Relaxed surfaces of TiHf2Mg3Pt6 (I4/mmm)

Miller indices refer to the conventional cell with roughly a = 4.5 Å, c = 19.2 Å. A slab's termination, or an adsorbate's site, needn't be the most stable one. Unless it was free, the lattice is the bulk crystal's, which may come from another functional.

A (100) slab (10 Hf, 15 Mg, 30 Pt and 5 Ti atoms), relaxed in r2SCAN:
60
Lattice="4.5174 0 0 0 19.4426 0 0 0 24.0348" pbc="T T F"
Mg 0 3.179 7.321
Mg 0 9.721 7.302
Mg 0 16.263 7.321
Hf 0 6.497 7.619
Hf 0 12.946 7.619
Ti 0 0 7.654
Pt 2.259 1.463 7.669
Pt 2.259 4.942 7.679
Pt 2.259 8.096 7.723
Pt 2.259 11.347 7.723
Pt 2.259 14.5 7.679
Pt 2.259 17.979 7.669
Hf 2.259 3.198 9.702
Ti 2.259 9.721 9.718
Hf 2.259 16.244 9.702
Mg 2.259 0 9.842
Pt 0 1.549 9.792
Pt 0 4.828 9.791
Mg 2.259 6.514 9.841
Pt 0 8.206 9.77
Pt 0 11.237 9.77
Mg 2.259 12.929 9.841
Pt 0 14.615 9.791
Pt 0 17.893 9.792
Ti 0 0 12.017
Pt 2.259 1.576 12.017
Mg 0 3.184 12.017
Pt 2.259 4.818 12.017
Hf 0 6.513 12.017
Pt 2.259 8.207 12.017
Mg 0 9.721 12.017
Pt 2.259 11.236 12.017
Hf 0 12.93 12.017
Pt 2.259 14.625 12.017
Mg 0 16.259 12.017
Pt 2.259 17.867 12.017
Mg 2.259 0 14.193
Pt 0 1.549 14.243
Pt 0 4.828 14.244
Mg 2.259 6.514 14.194
Mg 2.259 12.929 14.194
Pt 0 14.615 14.244
Pt 0 17.893 14.243
Hf 2.259 3.198 14.333
Pt 0 8.206 14.265
Ti 2.259 9.721 14.316
Pt 0 11.237 14.265
Hf 2.259 16.244 14.333
Pt 2.259 8.096 16.312
Pt 2.259 11.347 16.312
Ti 0 0 16.38
Pt 2.259 1.463 16.366
Pt 2.259 4.942 16.356
Hf 0 6.497 16.416
Hf 0 12.946 16.416
Pt 2.259 14.5 16.356
Pt 2.259 17.979 16.366
Mg 0 3.179 16.714
Mg 0 9.721 16.733
Mg 0 16.263 16.714

A (116) slab (10 Hf, 15 Mg, 30 Pt and 5 Ti atoms), relaxed in r2SCAN:
60
Lattice="6.3886 0 0 0 13.6504 0 0 0 24.2215" pbc="T T F"
Mg 3.194 13.555 7.323
Mg 3.194 4.452 7.391
Mg 3.194 9.067 7.404
Pt 1.496 2.155 7.703
Pt 4.893 2.155 7.703
Hf 0 4.48 7.694
Pt 1.548 6.762 7.745
Pt 4.841 6.762 7.745
Hf 0 9.049 7.687
Ti 0 13.545 7.737
Pt 1.542 11.327 7.764
Pt 4.846 11.327 7.764
Ti 3.194 11.291 9.746
Hf 3.194 2.186 9.758
Hf 3.194 6.802 9.84
Pt 1.657 13.509 9.771
Pt 4.731 13.509 9.771
Mg 0 2.196 9.889
Pt 1.623 4.488 9.882
Pt 4.765 4.488 9.882
Mg 0 6.822 9.942
Pt 1.607 9.094 9.905
Pt 4.781 9.094 9.905
Mg 0 11.324 9.894
Pt 1.626 11.379 12.036
Pt 4.762 11.379 12.036
Hf 0 0.041 12.056
Mg 3.194 0.028 12.059
Pt 1.621 2.34 12.111
Pt 4.767 2.34 12.111
Ti 0 9.166 12.111
Mg 3.194 9.166 12.111
Hf 0 4.64 12.166
Mg 3.194 4.653 12.163
Pt 1.626 6.953 12.185
Pt 4.762 6.953 12.185
Pt 1.623 0.193 14.339
Pt 4.765 0.193 14.339
Mg 0 2.485 14.333
Mg 0 7.008 14.327
Pt 1.607 9.237 14.317
Pt 4.781 9.237 14.317
Mg 0 11.51 14.279
Hf 3.194 11.529 14.382
Hf 3.194 2.495 14.464
Pt 1.657 4.822 14.45
Pt 4.731 4.822 14.45
Ti 3.194 7.04 14.475
Hf 0 0.201 16.527
Pt 1.496 2.526 16.519
Pt 4.893 2.526 16.519
Ti 0 4.786 16.484
Pt 1.542 7.004 16.458
Pt 4.846 7.004 16.458
Hf 0 9.282 16.534
Pt 1.548 11.569 16.477
Pt 4.841 11.569 16.477
Mg 3.194 0.229 16.831
Mg 3.194 9.264 16.818
Mg 3.194 4.776 16.898

A (101) slab (12 Hf, 18 Mg, 36 Pt and 6 Ti atoms), relaxed in r2SCAN:
72
Lattice="9.0348 0 0 -2.2587 9.9802 0 0 0 28.2005" pbc="T T F"
Mg 0.158 9.46 7.573
Pt 0.224 1.061 8.188
Pt 4.608 1.07 8.178
Hf 6.938 2.561 8.345
Hf 2.413 2.583 8.432
Pt 4.703 4.126 8.739
Pt 0.138 4.114 8.769
Mg 2.404 5.882 8.779
Mg 6.962 5.891 8.784
Pt 0.18 7.493 9.484
Pt 4.678 7.451 9.482
Ti 2.441 8.92 9.677
Ti 6.938 8.921 9.696
Pt 6.946 0.406 9.943
Pt 2.428 0.399 10.168
Mg 4.667 2.096 10.53
Mg 0.146 2.092 10.551
Pt 6.936 3.757 10.822
Pt 2.432 3.776 10.877
Hf 4.677 5.354 11.118
Hf 0.146 5.317 11.158
Pt 2.387 6.891 11.573
Pt 6.955 6.898 11.568
Mg 4.65 8.427 11.894
Mg 0.132 8.403 11.967
Pt -2.128 9.886 12.234
Pt 2.392 9.888 12.218
Hf 2.35 1.601 12.644
Hf 6.879 1.568 12.566
Pt 4.616 3.206 13.008
Pt 0.065 3.216 13.07
Mg 2.285 4.84 13.428
Mg 6.81 4.843 13.402
Pt 4.524 6.438 13.731
Pt 0.008 6.425 13.805
Ti 2.259 7.936 14.1
Ti 6.776 7.936 14.1
Pt 4.509 9.446 14.396
Pt -0.007 9.433 14.47
Mg -0.034 1.048 14.798
Mg 4.491 1.051 14.773
Pt 6.711 2.675 15.131
Pt 2.16 2.684 15.193
Hf -0.103 4.323 15.634
Hf 4.426 4.29 15.557
Pt 2.125 5.983 15.982
Pt 6.645 5.985 15.966
Mg 4.385 7.468 16.234
Mg -0.133 7.444 16.306
Pt 2.13 8.98 16.628
Pt 6.597 8.973 16.632
Hf 6.631 0.574 17.042
Hf 2.099 0.537 17.083
Pt 4.344 2.115 17.323
Pt -0.159 2.134 17.378
Mg 6.63 3.799 17.65
Mg 2.109 3.795 17.671
Pt 4.348 5.492 18.032
Pt -0.17 5.485 18.258
Ti 2.077 6.951 18.524
Ti 6.614 6.95 18.504
Pt -0.161 8.42 18.718
Pt 4.338 8.378 18.716
Mg 4.372 0.009 19.421
Mg 8.849 -0.001 19.416
Pt 6.638 1.776 19.432
Pt 2.073 1.765 19.462
Hf 4.363 3.308 19.769
Hf -0.162 3.33 19.856
Pt 2.168 4.821 20.022
Pt 6.552 4.83 20.012
Mg 4.36 6.411 20.627

A (103) slab (12 Hf, 18 Mg, 36 Pt and 6 Ti atoms), relaxed in r2SCAN:
72
Lattice="9.0348 0 0 -2.2587 11.8499 0 0 0 26.1178" pbc="T T F"
Mg 2.246 4.233 7.643
Mg 6.801 4.239 7.642
Mg 0.005 7.855 7.645
Pt 2.277 1.503 8.611
Pt 6.775 1.541 8.589
Pt 4.519 5.408 8.743
Pt 2.201 9.183 8.672
Pt 6.851 9.175 8.685
Pt 0.009 5.417 8.777
Hf 4.541 10.614 9.124
Hf 0.013 2.718 9.333
Hf 4.518 2.782 9.305
Hf 0 10.606 9.294
Ti 2.279 6.725 9.457
Ti 6.764 6.72 9.453
Pt 4.568 0.072 10.084
Pt 9.003 0.046 10.194
Pt 4.526 8.046 10.224
Pt 2.232 4.16 10.419
Pt 6.811 4.167 10.415
Pt -0.002 7.919 10.453
Mg 2.255 1.456 11.185
Mg 6.785 1.49 11.177
Mg 2.25 9.294 11.245
Mg 4.515 5.45 11.292
Mg 6.789 9.286 11.284
Mg 0.008 5.39 11.362
Pt 4.519 10.662 11.909
Pt 0.006 2.782 12.13
Pt 4.514 2.856 12.062
Pt -0.005 10.623 12.066
Pt 2.265 6.691 12.221
Pt 6.775 6.67 12.205
Hf 4.531 0.163 12.899
Hf -0.018 0.118 13.029
Ti 2.259 4.1 13.059
Ti 6.776 4.1 13.059
Hf 4.536 8.082 13.089
Hf -0.014 8.038 13.219
Pt 2.252 1.509 13.897
Pt 6.777 1.53 13.913
Pt 4.512 5.419 13.988
Pt 0.004 5.345 14.056
Pt 2.263 9.427 14.051
Pt 6.775 9.388 14.209
Mg 0.002 2.75 14.826
Mg 4.509 2.811 14.756
Mg 4.504 10.764 14.834
Mg 2.263 6.744 14.932
Mg 6.767 6.71 14.941
Mg 0.009 10.757 14.873
Pt 4.52 0.281 15.665
Pt 2.286 4.041 15.699
Pt 6.742 4.033 15.703
Pt -0.009 0.155 15.893
Pt 4.549 8.155 15.924
Pt -0.051 8.128 16.034
Ti 2.238 1.476 16.661
Ti 6.788 1.481 16.665
Hf 0 5.419 16.813
Hf 4.504 5.483 16.785
Hf 2.258 9.444 16.824
Hf 6.752 9.436 16.994
Pt 4.508 2.784 17.34
Pt -0.002 2.793 17.375
Pt 0.058 10.868 17.446
Pt 4.442 10.876 17.433
Pt 2.24 6.697 17.506
Pt 6.777 6.659 17.529
Mg 4.513 0.346 18.473
Mg 2.272 3.967 18.475
Mg 6.751 3.962 18.476
